Relaxed surfaces of TaZr3LiN6 (C2)

Miller indices refer to the conventional cell with roughly a = 5.3 Å, b = 10.0 Å, c = 5.3 Å, beta = 105.9°. A slab's termination, or an adsorbate's site, needn't be the most stable one. Unless it was free, the lattice is the bulk crystal's, which may come from another functional.

A (11-1) slab (3 Li, 18 N, 3 Ta and 9 Zr atoms), relaxed in r2SCAN with the first 11 atoms held:
33
Lattice="5.6718 0 0 -1.8366 6.154 0 0 0 25.7948" pbc="T T F"
Li 3.129 0.968 11.406
N 4.118 2.892 11.982
N 3.134 6.043 12.081
Zr 0.191 1.784 12.615
Zr -0.71 4.866 12.622
N 2.124 0.622 13.133
N 1.084 3.79 13.346
Zr 2.962 2.611 13.84
Ta 2.087 5.701 13.86
N 4.646 1.401 14.389
N 3.715 4.548 14.369
Li 4.181 4.575 7.531
N 1.078 0.254 8.155
N 0.013 3.433 8.224
Zr 1.639 2.178 8.769
Zr 0.79 5.262 8.884
N 2.871 4.131 9.115
N 3.623 1.182 9.437
Ta 4.506 3.024 9.91
Zr 3.623 6.11 9.936
N 0.59 1.906 10.459
N -0.326 4.932 10.517
Li 0.489 3.643 15.261
N 2.386 2.49 15.899
N 1.544 5.508 15.869
Zr 4.301 1.324 16.595
Zr 3.361 4.439 16.609
N -0.485 3.256 17.026
N 0.362 0.218 17.203
Ta 1.48 2.166 17.53
Zr 0.511 5.258 17.672
N 2.915 1.02 18.188
N 2.018 3.927 18.212

A (10-1) slab (5 Li, 30 N, 5 Ta and 15 Zr atoms), relaxed in r2SCAN:
55
Lattice="6.4222 0 0 0 10.0081 0 0 0 23.7152" pbc="T T F"
N 4.894 0.035 7.435
Li 3.242 5.519 7.453
N 1.509 2.859 7.618
N 1.678 7.085 7.61
N 1.57 0.019 7.691
Zr 3.202 1.62 7.69
N 4.87 2.88 7.663
N 4.77 7.006 7.724
Zr 0.009 8.39 7.687
Zr 3.22 8.467 7.748
Ta 6.37 1.601 7.819
N 3.247 5.054 9.569
Li 1.627 0.259 9.741
N 0.013 1.885 9.711
Zr 1.59 3.466 9.666
Zr 4.783 3.491 9.709
Zr 1.606 6.59 9.7
Ta 4.814 6.627 9.677
N 6.377 8.018 9.707
N 3.143 1.936 9.766
N 6.333 5.053 9.834
N 3.235 8.02 9.756
N 1.641 0.061 11.742
N 4.833 6.981 11.813
Ta 3.178 1.645 11.858
Zr 6.389 1.573 11.858
N 1.609 2.969 11.862
N 4.747 2.969 11.853
Li 6.389 5.364 11.858
N 1.523 6.981 11.903
Zr 6.389 8.431 11.858
Zr 3.178 8.472 11.858
N 4.715 0.061 11.973
N 3.214 1.936 13.949
N 0.023 5.053 13.881
Li 4.729 0.259 13.974
N 6.343 1.885 14.005
Zr 1.573 3.491 14.006
Zr 4.767 3.466 14.049
Ta 1.543 6.627 14.038
Zr 4.75 6.59 14.015
N 3.121 8.02 13.959
N 6.401 8.018 14.008
N 3.11 5.054 14.147
Ta 6.409 1.601 15.896
N 4.786 0.019 16.024
Zr 3.155 1.62 16.025
N 1.587 7.006 15.991
Zr 6.347 8.39 16.028
Zr 3.136 8.467 15.967
N 1.487 2.88 16.052
N 4.847 2.859 16.097
N 4.678 7.085 16.105
N 1.462 0.035 16.28
Li 3.114 5.519 16.262

A (11-1) slab (6 Li, 36 N, 6 Ta and 18 Zr atoms), relaxed in r2SCAN with the first 24 atoms held:
66
Lattice="5.6718 0 0 1.9986 12.308 0 0 0 26.7166" pbc="T T F"
Li 3.129 0.968 11.406
Li 1.292 7.122 11.406
N 4.118 2.892 11.982
N 2.281 9.046 11.982
N 3.134 6.043 12.081
N 6.969 12.197 12.081
Zr 5.863 1.784 12.615
Zr 4.962 4.866 12.622
Zr 4.026 7.938 12.615
Zr 3.125 11.02 12.622
N 2.124 0.622 13.133
N 5.959 6.776 13.133
N 1.084 3.79 13.346
N 4.919 9.944 13.346
Zr 2.962 2.611 13.84
Zr 6.797 8.765 13.84
Ta 2.087 5.701 13.86
Ta 5.922 11.855 13.86
N 4.646 1.401 14.389
N 3.715 4.548 14.369
N 2.809 7.555 14.389
N 1.879 10.702 14.369
Li 0.615 3.603 15.311
Li 4.45 9.757 15.311
Li 2.394 10.751 7.523
N 1.119 0.259 8.191
N 4.951 6.503 8.219
N 5.746 3.398 8.29
N 3.882 9.611 8.258
Zr 1.704 2.201 8.822
Zr 6.451 5.258 8.825
Zr 5.527 8.366 8.823
Zr 4.671 11.446 8.914
N 6.763 10.313 9.127
N 2.854 4.112 9.267
N 3.675 1.175 9.44
N 1.832 7.364 9.436
Ta 4.536 3.076 9.849
Zr 3.65 6.107 9.843
Ta 2.711 9.191 9.88
Zr 7.502 12.297 9.909
N 0.65 1.892 10.52
N 5.367 4.946 10.518
N 4.458 8.083 10.511
N 3.555 11.104 10.558
N 1.605 5.514 15.945
N 5.396 11.667 15.89
N 2.441 2.491 15.975
N 6.252 8.672 15.964
Zr 4.351 1.356 16.549
Zr 7.22 10.585 16.536
Zr 3.432 4.466 16.58
Zr 2.522 7.491 16.574
N 3.393 9.431 17.035
N 5.274 3.256 17.059
N 4.275 6.409 17.221
N 0.318 0.198 17.399
Ta 1.563 2.204 17.621
Ta 5.377 8.345 17.606
Zr 4.341 11.406 17.615
Zr 6.254 5.282 17.708
N 6.805 7.211 18.242
N 3.019 0.979 18.269
N 2.092 3.933 18.283
N 5.899 10.184 18.292
Li 6.636 12.102 18.989

A (131) slab (5 Li, 30 N, 5 Ta and 15 Zr atoms), relaxed in r2SCAN with the first 11 atoms held:
55
Lattice="7.2513 0 0 -2.4377 8.1262 0 0 0 24.7784" pbc="T T F"
N 1.574 7.078 12.127
N 2.74 3.021 12.178
N 5.883 1.873 12.398
Ta 0.784 2.411 12.386
Zr -0.469 6.463 12.352
Zr 3.708 1.086 12.487
Zr 2.503 5.153 12.5
N 4.651 5.69 12.484
N 1.628 0.506 12.575
N 0.381 4.447 12.639
Li 5.477 3.844 12.651
N 0.94 0.258 7.409
N -0.336 4.309 7.402
Zr 3.752 7.819 7.739
Zr 0.777 2.397 7.827
N 2.857 3.174 7.919
Ta 5.058 3.7 7.904
Li 2.427 5.127 7.949
Zr -0.488 6.489 7.853
N 5.848 1.814 7.969
N 4.572 5.766 7.972
N 1.586 6.967 8.034
N 5.005 3.707 9.833
N 3.696 7.762 9.806
Zr 2.856 3.064 10.014
N -0.475 6.592 10.039
Ta 1.656 7.113 10.011
N 0.767 2.293 10.078
Zr 4.607 5.849 10.136
Li 1.553 0.438 10.217
Zr 5.863 1.723 10.166
N 2.568 5.245 10.327
N 3.759 1.05 10.356
N 0.646 2.339 14.413
N -0.647 6.41 14.495
Zr 5.9 1.744 14.668
Ta 4.691 5.795 14.724
Zr 1.57 0.418 14.794
Zr 0.39 4.489 14.824
N 2.531 5.267 14.823
N 3.752 0.982 14.856
N 5.48 3.888 14.944
Li 2.136 7.241 14.985
N 4.244 7.843 15.008
N 5.835 1.72 16.838
N 4.577 5.759 16.809
N 1.759 0.602 16.893
Ta 3.695 1.078 16.862
N 0.478 4.345 16.912
Zr 5.478 3.806 17.036
Zr 2.462 5.141 16.982
Zr 4.236 7.902 17.069
Li 1.355 2.544 17.248
N 2.2 7.37 17.291
N 3.421 3.088 17.387

A (111) slab (4 Li, 24 N, 4 Ta and 12 Zr atoms), relaxed in r2SCAN with the first 15 atoms held:
44
Lattice="5.6718 0 0 -2.4806 7.8609 0 0 0 26.2763" pbc="T T F"
N -0.287 6.912 11.559
N 3.91 3.184 11.673
Li -1.292 5.157 11.709
N 5.343 0.212 12.474
N 1.279 4.115 12.542
Zr 0.033 2.343 12.661
Zr 1.645 6.267 12.655
Ta 2.907 3.479 13.63
Zr -1.126 7.392 13.615
N 3.391 5.513 13.685
N 1.861 1.673 13.77
N 4.707 2.636 14.616
N 0.752 6.768 14.73
Li 3.702 0.88 14.766
N 2.185 3.797 15.532
N 1.906 6.019 7.432
N 0.464 2.259 7.472
Zr 3.134 7.827 7.574
Ta 1.55 4.03 7.705
Li 2.088 1.482 8.731
N 3.023 3.305 8.652
N -0.997 7.405 8.771
N 4.53 0.483 9.155
N 0.501 4.43 9.235
Zr -0.695 2.604 9.263
Zr 0.855 6.561 9.349
N 0.887 1.906 10.599
Ta -1.931 7.688 10.646
Zr 2.164 3.727 10.655
N 2.562 5.959 10.693
Zr 2.458 5.985 15.65
N -1.878 7.694 15.627
Zr 0.844 2.009 15.655
Zr 3.739 3.169 16.949
N 2.564 1.295 17.007
Ta -0.376 7.104 17.045
N -1.477 5.314 17.077
N -0.004 2.526 17.575
Li 0.78 4.362 17.595
N 1.416 6.266 17.584
Zr 1.493 1.788 18.665
Zr 3.048 5.74 18.676
N 2.631 3.623 18.767
N -1.263 7.472 18.771
